Relaxed structures from a DFT study of an O vacancy near the interface of amorphous HfO2 on amorphous InGaZn4O7

They can include metastable forms and reference structures, such as a clean host or a free molecule. Learned potentials proposed many of the starting structures, and made any amorphous part.

A periodic cell (Ga11Hf40In11O156Zn44, charge +2), relaxed in r2SCAN:
262
Lattice="11 0 0 0 11 0 0 0 26.5684" pbc="T T T"
O 3.239 6.412 0.387
O 10.876 6.873 0.667
O 6.61 8.833 0.846
O 9.793 9.495 0.788
In 1.582 2.543 0.867
Zn 7.436 7.055 1.111
Zn 0.153 10.838 1.123
Zn 2.942 8.259 1.247
O 1.973 9.962 1.159
Zn 5.992 1.738 1.339
O 6.28 5.507 1.338
O 1.548 4.537 1.416
O 5.28 10.908 1.549
In 7.942 10.363 1.555
Zn 4.485 5.939 1.891
O 10.93 1.605 1.995
Zn 3.41 0.034 2.102
Zn 10.191 7.814 2.212
O 7.865 1.333 2.267
O 5.373 3.196 2.41
O 2.666 1.79 2.482
Zn 5.537 9.069 2.597
O 8.914 4.057 2.687
Zn 6.931 4.266 2.709
O 4.18 7.763 2.713
Ga 9.322 2.296 2.773
O 8.433 7.248 2.808
Zn 1.503 5.156 3.206
O 7.077 9.877 3.55
O 3.52 5.385 3.551
Zn 1.021 1.822 3.735
In 3.79 3.192 3.701
O 0.136 6.452 3.663
O 10.322 9.139 3.861
O 4.033 10.5 3.953
In 9.041 5.662 4.127
Zn 5.827 0.219 4.332
O 1.761 3.518 4.392
O 10.01 1.819 4.498
O 2.22 8.325 4.515
Zn 8.254 8.679 4.516
O 7.085 4.833 4.6
Ga 3.616 6.989 4.57
Zn 10.192 10.885 4.731
Ga 0.441 7.915 4.758
O 5.076 2.039 4.977
O 1.315 0.258 5.073
Ga 2.783 9.989 5.145
Zn 6.421 3.318 5.514
O 5.105 7.396 5.567
O 8.292 7.145 5.672
Zn 1.073 4.668 5.887
O 10.07 4.919 5.854
Zn 9.604 3.022 6.104
Zn 6.525 6.115 6.068
O 8.913 10.304 6.072
O 2.433 6.073 6.193
O 6.039 10.819 6.322
Ga 1.213 1.317 6.631
O 0.123 7.897 6.558
Zn 4.71 1.276 6.731
O 7.812 2.364 6.703
Zn 5.392 8.951 6.693
Ga 7.723 0.448 6.912
O 0.514 2.977 6.894
O 5.369 4.488 6.858
O 3.325 9.446 6.859
In 9.485 6.537 7.327
O 2.888 1.086 7.364
Zn 10.255 9.53 7.383
Zn 3.712 5.255 7.463
Zn 2.011 7.646 7.529
O 0.069 0.314 7.673
O 7.65 5.481 7.959
O 6.362 8.309 8.295
In 6.584 3.635 8.427
Ga 2.688 10.436 8.447
O 5.245 1.992 8.473
O 7.707 0.236 8.727
Zn 0.662 3.867 8.7
O 10.716 5.556 8.729
O 9.422 8.361 8.746
O 3.488 6.882 8.804
O 1.436 9.098 8.788
O 2.628 4.128 8.854
Zn 3.332 2.335 9.191
Ga 0.241 0.913 9.424
Zn 4.651 8.338 9.387
Zn 5.758 0.518 9.602
In 6.758 6.438 9.576
O 4.207 10.227 9.576
O 2.051 0.76 9.796
O 10.694 2.591 9.798
In 7.728 9.325 9.78
O 5.35 4.884 10.009
In 10.966 8.936 10.323
Zn 8.267 1.334 10.431
O 7.369 3.102 10.406
In 3.288 5.504 10.424
O 10.109 10.875 10.382
Ga 10.293 5.903 10.462
O 6.067 7.987 10.803
O 8.437 6.115 10.87
O 4.073 2.083 11.031
O 0.552 7.096 11.078
O 6.905 10.969 11.085
Zn 5.574 3.346 11.361
O 8.945 8.864 11.497
In 3.328 10.973 11.517
Zn 8.412 4.262 11.634
O 10.411 4.542 11.726
Zn 10.759 2.617 11.757
O 1.582 9.782 11.916
O 2.275 4.593 12.046
O 3.713 6.881 12.081
Zn 2.067 7.944 12.199
O 9.076 1.598 12.304
Zn 9.406 10.621 12.252
Zn 2.738 2.669 12.374
Zn 8.293 7.385 12.538
Ga 5.181 7.944 12.49
O 4.701 9.714 12.571
O 1.015 1.788 12.948
Zn 6.357 10.784 12.938
Zn 0.554 5.464 13.065
O 5.128 4.016 13.152
O 6.521 7.065 13.415
O 3.715 0.914 13.464
O 8.154 4.114 13.561
Zn 3.469 5.133 13.577
Zn 1.034 10.839 13.68
O 6.523 1.621 13.779
O 1.372 7.131 13.807
Ga 8.254 2.278 13.872
O 9.53 6.678 13.878
O 10.185 9.984 13.905
Zn 6.449 5.112 13.96
O 7.129 9.629 14.317
O 2.929 3.202 14.367
Zn 10.723 8.13 14.356
O 10.911 4.271 14.62
Zn 4.05 10.259 14.609
Hf 4.788 2.242 14.669
O 4.476 8.257 14.812
Hf 1.094 2.67 14.929
O 2.143 9.729 14.907
O 9.297 1.552 15.208
Hf 9.243 5.248 15.304
O 3.108 5.769 15.398
Hf 8.719 10.361 15.394
Hf 2.554 7.721 15.468
Hf 6.47 7.886 15.542
O 7.225 5.923 15.589
O 0.949 0.87 15.651
O 5.088 3.784 16.029
O 4.737 0.723 16.053
O 8.422 8.38 16.144
O 8.152 3.772 16.238
O 0.601 7.983 16.2
O 7.496 0.507 16.564
O 1.802 3.289 16.747
O 10.193 10.027 16.687
Hf 1.266 10.269 16.876
Hf 3.358 4.612 17.047
O 9.725 6.035 17.093
O 5.397 6.636 17.052
O 5.854 9.144 17.078
O 2.867 8.801 17.24
Hf 8.686 2.1 17.273
Hf 6.591 4.794 17.365
Hf 10.032 8.041 17.493
Hf 5.817 0.103 17.671
O 10.229 3.53 18.091
O 1.929 0.641 18.162
O 2.926 6.239 18.227
Hf 4.446 7.969 18.227
O 10.142 1.06 18.338
Hf 0.92 2.305 18.444
O 7.271 2.991 18.411
O 4.877 4.357 18.449
O 0.289 9.38 18.697
O 7.65 5.906 18.797
O 7.518 0.419 19.028
O 8.687 8.726 18.979
O 4.665 9.941 19.031
O 2.329 3.805 19.084
Hf 9.559 5.162 19.144
O 5.116 1.552 19.227
O 0.185 6.747 19.19
Hf 9.334 10.653 19.583
Hf 1.82 5.696 19.939
O 5.519 7.449 19.945
Hf 4.215 3.305 20.002
Hf 7.593 7.657 20.314
Hf 7.202 2.089 20.382
Hf 1.1 8.88 20.404
O 0.693 2.069 20.493
O 8.647 3.7 20.505
O 2.745 7.59 20.527
Hf 4.389 0.074 20.607
O 10.969 4.661 20.704
O 8.975 1.175 20.947
O 9.046 6.483 20.884
O 2.43 10.316 20.982
O 5.895 3.647 21.08
O 3.398 4.867 21.105
O 10.905 10.45 21.069
O 3.392 1.784 21.21
O 8.31 9.537 21.386
O 6.184 0.579 21.452
Hf 10.096 2.778 21.52
Hf 4.513 7.62 21.753
Hf 1.662 0.959 21.928
O 4.791 9.582 21.941
O 0.069 8.097 22.02
O 6.653 7.846 22.234
O 1.387 5.948 22.292
Hf 10.213 5.83 22.382
Hf 6.641 10.056 22.738
O 7.534 2.549 22.781
Hf 9.848 10.095 22.819
O 10.842 1.164 22.985
O 1.75 2.98 23.022
Hf 6.533 4.19 22.991
Hf 2.936 4.608 23.026
O 4.638 6.103 23.077
O 10.17 3.966 23.182
O 8.008 5.667 23.183
O 3.233 8.207 23.503
O 8.265 0.06 23.593
O 4.642 3.508 23.629
Hf 1.337 7.63 23.592
O 2.497 0.511 23.839
O 8.947 8.558 23.993
O 5.698 0.478 24.245
O 0.347 9.561 24.209
Hf 7.375 7.25 24.297
O 10.747 6.547 24.381
O 6.096 8.867 24.513
Hf 0.524 2.295 24.627
O 2.46 5.839 24.616
Hf 7.638 1.624 24.759
Hf 4.086 1.848 24.769
O 7.422 3.797 24.995
Zn 9.321 4.145 25.046
Hf 4.104 7.071 25.088
O 9.527 2.064 25.183
O 5.872 6.198 25.325
Hf 2.165 10.185 25.49
O 2.48 2.829 25.574
O 0.172 4.066 25.728
O 1.438 8.075 25.673
Hf 10.159 8.16 25.693
O 8.473 7.054 26.002
Hf 5.558 10.206 26.045
O 3.769 0.324 26.08
O 0.9 0.764 26.061
O 5.5 2.506 26.114
O 3.923 8.857 26.087
O 7.325 0.298 26.305
Zn 6.097 4.406 26.305
Hf 1.243 5.724 26.384

A periodic cell (Ga11Hf40In11O156Zn44, charge +1, net moment 1 μB), relaxed in r2SCAN:
262
Lattice="11 0 0 0 11 0 0 0 26.5684" pbc="T T T"
O 4.412 8.586 0.089
O -0.001 7.135 0.501
O 2.978 6.429 0.598
O 9.728 9.499 0.731
In 1.445 2.506 0.852
O 6.806 8.934 0.884
Zn 7.379 7.07 1.081
O 1.915 9.98 1.139
Zn 0.081 10.799 1.196
O 6.191 5.535 1.28
Zn 5.91 1.764 1.392
Zn 2.929 8.341 1.446
O 1.302 4.465 1.466
O 5.228 10.929 1.536
In 7.993 10.484 1.596
Zn 4.444 5.972 1.961
Zn 3.374 0.06 2.112
O 10.852 1.56 2.06
Zn 10.177 7.867 2.144
O 7.799 1.42 2.307
O 2.616 1.818 2.445
O 5.362 3.246 2.469
Zn 5.584 9.079 2.525
O 8.897 4.115 2.645
Zn 6.914 4.335 2.678
O 8.441 7.242 2.735
Ga 9.277 2.355 2.811
O 4.237 7.777 2.832
Zn 1.473 5.167 3.227
O 3.46 5.399 3.576
O 0.117 6.514 3.595
O 7.062 9.928 3.565
Zn 0.989 1.841 3.744
In 3.75 3.194 3.715
O 10.295 9.197 3.811
O 3.976 10.567 3.96
In 9.039 5.704 4.1
Zn 5.789 0.229 4.342
O 1.733 3.521 4.417
O 9.958 1.88 4.529
O 2.196 8.356 4.489
Zn 8.241 8.729 4.507
O 7.084 4.872 4.584
Ga 3.6 7.006 4.614
Ga 0.41 7.964 4.717
Zn 10.165 10.938 4.712
O 5.057 2.054 4.982
O 1.266 0.283 5.08
Ga 2.744 10.018 5.149
Zn 6.397 3.352 5.474
O 8.297 7.186 5.638
O 5.078 7.383 5.644
O 10.076 4.965 5.832
Zn 1.072 4.687 5.907
Zn 9.58 3.079 6.119
Zn 6.537 6.134 6.073
O 8.898 10.338 6.057
O 2.423 6.107 6.199
O 6.018 10.842 6.342
O 0.114 7.942 6.526
Ga 1.189 1.349 6.636
Zn 4.694 1.317 6.737
O 7.787 2.405 6.714
Zn 5.388 8.975 6.691
Ga 7.709 0.485 6.893
O 0.486 3.007 6.92
O 5.364 4.494 6.851
O 3.3 9.453 6.852
In 9.492 6.566 7.302
Zn 10.24 9.569 7.348
O 2.869 1.101 7.355
Zn 3.724 5.291 7.455
Zn 2.016 7.681 7.51
O 0.063 0.338 7.696
O 7.656 5.512 7.925
O 6.372 8.328 8.293
In 6.604 3.64 8.394
Ga 2.694 10.454 8.438
O 5.234 2.012 8.491
O 7.727 0.263 8.714
Zn 0.662 3.882 8.718
O 10.696 5.56 8.729
O 9.421 8.389 8.717
O 3.486 6.898 8.81
O 1.454 9.108 8.801
O 2.627 4.148 8.85
Zn 3.334 2.361 9.195
Ga 0.264 0.931 9.443
Zn 4.657 8.346 9.37
Zn 5.799 0.515 9.556
In 6.763 6.441 9.559
O 4.234 10.245 9.552
O 2.077 0.776 9.799
In 7.724 9.335 9.757
O 10.755 2.607 9.878
O 5.353 4.899 10.002
In 10.934 8.928 10.268
Zn 8.291 1.375 10.4
O 7.385 3.131 10.402
In 3.295 5.498 10.414
O 10.132 10.88 10.388
Ga 10.296 5.896 10.466
O 6.084 7.999 10.798
O 8.439 6.119 10.873
O 4.043 2.142 11.057
O 0.555 7.111 11.055
O 6.941 10.995 11.078
Zn 5.582 3.369 11.336
In 3.395 0.023 11.482
O 8.936 8.861 11.482
Zn 8.421 4.274 11.647
Zn 10.814 2.639 11.837
O 10.427 4.566 11.767
O 1.651 9.833 11.902
O 2.28 4.613 12.086
O 3.734 6.895 12.077
Zn 2.101 7.974 12.081
Zn 9.356 10.635 12.21
O 9.105 1.632 12.279
Zn 2.752 2.691 12.465
Zn 8.271 7.379 12.52
Ga 5.196 7.979 12.465
O 4.724 9.752 12.552
Zn 6.377 10.799 12.921
O 5.16 4.042 13.138
Zn 0.597 5.531 13.055
O 1.006 1.826 13.162
O 6.493 7.075 13.439
O 3.752 0.976 13.464
Zn 3.539 5.21 13.532
Zn 1.044 10.835 13.543
O 8.19 4.146 13.591
O 1.377 7.27 13.726
O 6.557 1.63 13.767
Ga 8.277 2.304 13.832
O 9.528 6.714 13.87
O 10.203 10.045 13.853
Zn 6.469 5.106 14.03
Zn 10.704 8.189 14.293
O 7.147 9.635 14.304
O 2.994 3.257 14.45
Zn 4.056 10.364 14.641
Hf 4.848 2.282 14.673
O 10.995 4.38 14.686
O 4.468 8.401 14.819
O 2.071 10.013 15.02
Hf 1.161 2.817 15.082
O 9.29 1.55 15.165
Hf 9.286 5.324 15.339
O 3.144 5.931 15.317
Hf 2.527 7.864 15.378
Hf 8.737 10.389 15.366
Hf 6.48 7.917 15.523
O 7.273 5.973 15.637
O 5.228 3.873 15.953
O 4.783 0.775 16.062
O 0.603 7.931 16.119
O 8.45 8.408 16.117
O 0.827 1.309 16.294
O 8.239 3.823 16.254
O 7.553 0.479 16.599
O 10.272 10.054 16.59
O 1.96 3.549 16.856
Hf 3.526 4.818 16.97
O 5.302 6.55 17.007
Hf 1.295 10.393 17.013
O 5.87 9.1 17.083
Hf 8.779 2.102 17.202
O 9.794 6.067 17.152
O 2.833 8.803 17.225
Hf 6.641 4.733 17.379
Hf 10.07 8.084 17.418
Hf 5.84 0.075 17.705
O 10.278 3.534 18.064
Hf 4.42 7.939 18.206
O 7.254 2.836 18.309
O 2.97 6.216 18.32
O 2.044 0.603 18.417
O 10.108 1.035 18.355
Hf 0.972 2.295 18.376
O 4.898 4.263 18.447
O 0.305 9.396 18.651
O 7.68 5.848 18.785
O 8.747 8.661 18.922
O 4.628 9.895 18.999
O 7.437 0.216 19.069
O 5.096 1.48 19.233
Hf 9.583 5.118 19.173
O 2.263 3.731 19.336
O 0.317 6.837 19.37
Hf 9.341 10.603 19.571
O 5.61 7.415 19.824
Hf 4.178 3.219 20.015
Hf 1.86 5.633 20.053
Hf 7.162 1.961 20.302
Hf 7.646 7.644 20.252
O 8.609 3.636 20.358
Hf 1.093 8.733 20.358
O 0.544 2.027 20.465
O 2.787 7.541 20.57
Hf 4.316 10.945 20.622
O 10.905 4.658 20.749
O 8.926 1.084 20.885
O 9.023 6.436 20.941
O 2.388 10.204 21.038
O 10.902 10.351 21.048
O 5.87 3.405 21.092
O 3.338 1.683 21.181
O 3.554 4.951 21.233
O 8.36 9.503 21.308
O 6.117 0.502 21.457
Hf 9.946 2.724 21.53
Hf 4.683 7.347 21.673
Hf 1.547 0.905 21.813
O 4.749 9.395 21.909
O 6.74 7.945 22.143
O 0.142 8.066 22.088
O 1.382 5.845 22.342
Hf 10.209 5.804 22.445
O 5.756 5.873 22.639
O 7.82 2.522 22.669
Hf 6.602 9.998 22.704
Hf 9.838 9.934 22.78
O 1.751 2.962 22.944
Hf 6.505 4.049 22.949
O 10.776 1.104 22.954
Hf 2.874 4.524 23.113
O 10.311 3.881 23.198
O 3.533 7.301 23.349
O 8.303 5.465 23.415
O 4.595 3.452 23.615
Hf 1.475 7.55 23.568
O 8.271 10.889 23.598
O 2.299 0.511 23.802
O 8.872 8.308 23.785
Hf 7.139 7.056 24.068
O 5.703 0.539 24.225
O 0.147 9.46 24.41
Hf 0.427 2.357 24.534
O 10.923 6.616 24.486
O 6.096 8.858 24.494
Hf 7.685 1.514 24.658
Hf 4.057 1.818 24.818
O 2.421 5.646 24.796
Zn 9.126 4.147 24.899
O 7.173 3.589 24.954
O 9.476 2.081 25.138
O 5.651 6.094 25.228
O 2.232 8.384 25.248
Hf 3.955 7.11 25.442
O 2.347 2.768 25.521
Hf 1.92 10.382 25.451
Hf 9.864 8.118 25.606
O 10.987 4.056 25.741
O 3.741 0.088 25.916
O 8.265 6.974 25.88
O 0.686 0.86 26.108
Hf 5.613 10.143 26.071
O 7.287 0.385 26.325
O 5.122 2.559 26.291
Zn 5.921 4.371 26.273
Hf 1.096 5.61 26.408

A periodic cell (Ga11Hf40In11O156Zn44, charge +2), relaxed in HSE06:
262
Lattice="11 0 0 0 11 0 0 0 26.5684" pbc="T T T"
O 3.233 6.408 0.37
O 10.884 6.881 0.652
O 6.619 8.841 0.841
O 9.789 9.498 0.79
In 1.584 2.548 0.868
Zn 7.438 7.052 1.104
O 1.977 9.966 1.144
Zn 0.151 10.844 1.11
Zn 2.942 8.258 1.221
Zn 5.993 1.736 1.336
O 6.27 5.508 1.332
O 1.54 4.538 1.398
In 7.94 10.365 1.542
O 5.271 10.905 1.538
Zn 4.478 5.957 1.887
O 10.943 1.615 1.99
Zn 3.404 0.043 2.104
O 7.891 1.321 2.249
Zn 10.196 7.795 2.215
O 5.39 3.18 2.436
O 2.671 1.805 2.473
Zn 5.535 9.079 2.582
O 8.915 4.051 2.699
Zn 6.93 4.28 2.711
O 4.169 7.776 2.704
Ga 9.331 2.293 2.764
O 8.442 7.224 2.808
Zn 1.511 5.152 3.19
O 3.525 5.39 3.55
O 7.079 9.874 3.539
Zn 1.027 1.828 3.737
In 3.797 3.192 3.696
O 0.141 6.446 3.671
O 10.324 9.129 3.873
O 4.021 10.504 3.957
In 9.045 5.647 4.133
Zn 5.815 0.205 4.349
O 1.776 3.523 4.382
O 10.018 1.816 4.484
O 2.217 8.319 4.537
Zn 8.262 8.652 4.479
O 7.093 4.826 4.604
Ga 3.616 6.991 4.569
Zn 10.19 10.883 4.737
Ga 0.439 7.904 4.768
O 5.062 2.054 4.989
O 1.321 0.263 5.081
Ga 2.779 9.986 5.152
Zn 6.42 3.32 5.533
O 5.103 7.402 5.56
O 8.3 7.134 5.671
Zn 1.076 4.657 5.881
O 10.07 4.913 5.852
Zn 9.611 3.012 6.098
Zn 6.523 6.117 6.051
O 8.917 10.327 6.084
O 2.435 6.064 6.201
O 6.04 10.825 6.329
Ga 1.22 1.307 6.645
O 0.114 7.887 6.563
Zn 4.708 1.285 6.739
O 7.816 2.361 6.707
Zn 5.387 8.949 6.707
Ga 7.719 0.454 6.921
O 0.521 2.966 6.893
O 5.383 4.501 6.878
O 3.325 9.454 6.863
In 9.482 6.524 7.324
O 2.89 1.078 7.376
Zn 10.235 9.523 7.378
Zn 3.712 5.258 7.48
Zn 2.009 7.637 7.54
O 0.094 0.294 7.687
O 7.659 5.48 7.987
O 6.355 8.307 8.314
In 6.578 3.65 8.443
O 5.256 2.002 8.479
Ga 2.688 10.43 8.459
O 7.704 0.224 8.731
Zn 0.662 3.865 8.705
O 10.706 5.553 8.731
O 9.411 8.358 8.746
O 3.489 6.874 8.823
O 1.447 9.088 8.804
O 2.633 4.126 8.875
Zn 3.337 2.329 9.201
Ga 0.257 0.9 9.432
Zn 4.65 8.332 9.411
Zn 5.756 0.508 9.594
In 6.766 6.44 9.585
O 4.205 10.223 9.586
O 2.062 0.752 9.803
O 10.717 2.575 9.802
In 7.724 9.324 9.784
O 5.361 4.892 10.019
In 10.951 8.93 10.3
Zn 8.254 1.334 10.44
O 7.365 3.104 10.407
In 3.307 5.5 10.435
O 10.129 10.863 10.388
Ga 10.286 5.908 10.46
O 6.08 7.978 10.809
O 8.436 6.112 10.873
O 4.073 2.073 11.04
O 0.523 7.114 11.077
O 6.907 10.965 11.083
Zn 5.568 3.339 11.367
O 8.936 8.864 11.485
In 3.334 10.97 11.527
Zn 8.422 4.261 11.632
O 10.418 4.545 11.715
Zn 10.759 2.615 11.759
O 1.598 9.798 11.93
O 2.293 4.603 12.053
O 3.711 6.907 12.051
Zn 2.054 7.947 12.188
Zn 9.415 10.611 12.248
O 9.076 1.597 12.303
Zn 2.744 2.674 12.386
Zn 8.292 7.386 12.536
Ga 5.179 7.948 12.489
O 4.706 9.716 12.573
Zn 6.352 10.791 12.938
O 1.02 1.802 12.958
Zn 0.538 5.47 13.072
O 5.13 4.02 13.16
O 6.515 7.075 13.421
O 3.731 0.917 13.467
O 8.156 4.112 13.56
Zn 3.466 5.12 13.595
Zn 1.034 10.84 13.685
O 6.525 1.626 13.779
O 1.374 7.138 13.804
Ga 8.252 2.278 13.865
O 9.533 6.675 13.877
O 10.179 9.988 13.912
Zn 6.458 5.118 13.959
O 7.134 9.641 14.327
O 2.933 3.196 14.382
Zn 10.72 8.131 14.359
O 10.908 4.269 14.625
Zn 4.048 10.264 14.623
Hf 4.793 2.246 14.673
O 4.473 8.258 14.817
Hf 1.094 2.671 14.935
O 2.143 9.738 14.923
O 9.277 1.557 15.21
Hf 9.239 5.252 15.306
O 3.099 5.774 15.409
Hf 8.72 10.364 15.407
Hf 2.551 7.727 15.464
Hf 6.473 7.895 15.54
O 7.227 5.93 15.591
O 0.934 0.875 15.654
O 5.085 3.793 16.034
O 4.748 0.732 16.055
O 8.429 8.384 16.142
O 8.146 3.785 16.243
O 0.6 7.991 16.197
O 7.506 0.507 16.587
O 10.191 10.026 16.7
O 1.796 3.291 16.751
Hf 1.26 10.267 16.876
Hf 3.353 4.611 17.051
O 9.723 6.037 17.093
O 5.407 6.642 17.053
O 5.855 9.149 17.078
O 2.868 8.793 17.237
Hf 8.689 2.115 17.267
Hf 6.586 4.8 17.363
Hf 10.035 8.04 17.495
Hf 5.82 0.106 17.676
O 10.226 3.53 18.084
O 1.916 0.643 18.159
O 2.929 6.237 18.233
Hf 4.454 7.977 18.218
O 10.127 1.066 18.344
Hf 0.913 2.305 18.444
O 7.266 2.984 18.405
O 4.874 4.357 18.446
O 0.305 9.362 18.689
O 7.652 5.909 18.802
O 7.498 0.404 19.046
O 8.695 8.719 18.984
O 4.661 9.946 19.026
O 2.331 3.804 19.076
Hf 9.556 5.159 19.146
O 5.11 1.553 19.228
O 0.18 6.73 19.186
Hf 9.32 10.656 19.582
Hf 1.82 5.7 19.93
O 5.519 7.463 19.943
Hf 4.215 3.309 19.999
Hf 7.593 7.65 20.311
Hf 7.197 2.087 20.377
Hf 1.106 8.895 20.404
O 0.69 2.071 20.493
O 8.647 3.691 20.494
O 2.737 7.592 20.531
Hf 4.388 0.077 20.603
O 10.963 4.658 20.702
O 8.967 1.173 20.942
O 9.045 6.477 20.886
O 2.426 10.33 20.991
O 5.893 3.642 21.08
O 3.39 4.864 21.096
O 10.888 10.441 21.056
O 3.396 1.787 21.204
O 8.301 9.533 21.386
O 6.173 0.583 21.453
Hf 10.088 2.772 21.515
Hf 4.511 7.624 21.749
Hf 1.669 0.979 21.933
O 4.793 9.583 21.931
O 0.078 8.105 22.018
O 6.645 7.842 22.23
O 1.382 5.948 22.287
Hf 10.221 5.827 22.372
Hf 6.64 10.059 22.729
O 7.536 2.545 22.773
Hf 9.851 10.08 22.811
O 10.846 1.165 22.974
O 1.754 2.979 23.023
Hf 6.533 4.18 22.991
Hf 2.936 4.612 23.015
O 4.622 6.101 23.068
O 10.163 3.969 23.167
O 7.996 5.661 23.185
O 3.234 8.204 23.494
O 8.27 0.046 23.587
O 4.636 3.511 23.627
Hf 1.337 7.631 23.587
O 2.484 0.524 23.844
O 8.955 8.548 23.982
O 5.706 0.493 24.246
O 0.343 9.556 24.212
Hf 7.375 7.254 24.287
O 10.753 6.551 24.376
O 6.114 8.883 24.503
Hf 0.53 2.288 24.624
O 2.454 5.839 24.606
Hf 7.648 1.611 24.74
Hf 4.087 1.858 24.78
O 7.407 3.776 24.986
Zn 9.315 4.127 25.025
Hf 4.095 7.069 25.077
O 9.532 2.06 25.168
O 5.868 6.207 25.308
Hf 2.167 10.191 25.488
O 2.471 2.824 25.58
O 0.171 4.061 25.715
O 1.446 8.077 25.661
Hf 10.16 8.159 25.688
O 8.473 7.061 25.993
Hf 5.562 10.208 26.038
O 3.775 0.315 26.061
O 0.9 0.766 26.058
O 5.459 2.526 26.134
O 3.931 8.855 26.07
O 7.317 0.313 26.305
Zn 6.087 4.414 26.291
Hf 1.237 5.718 26.365
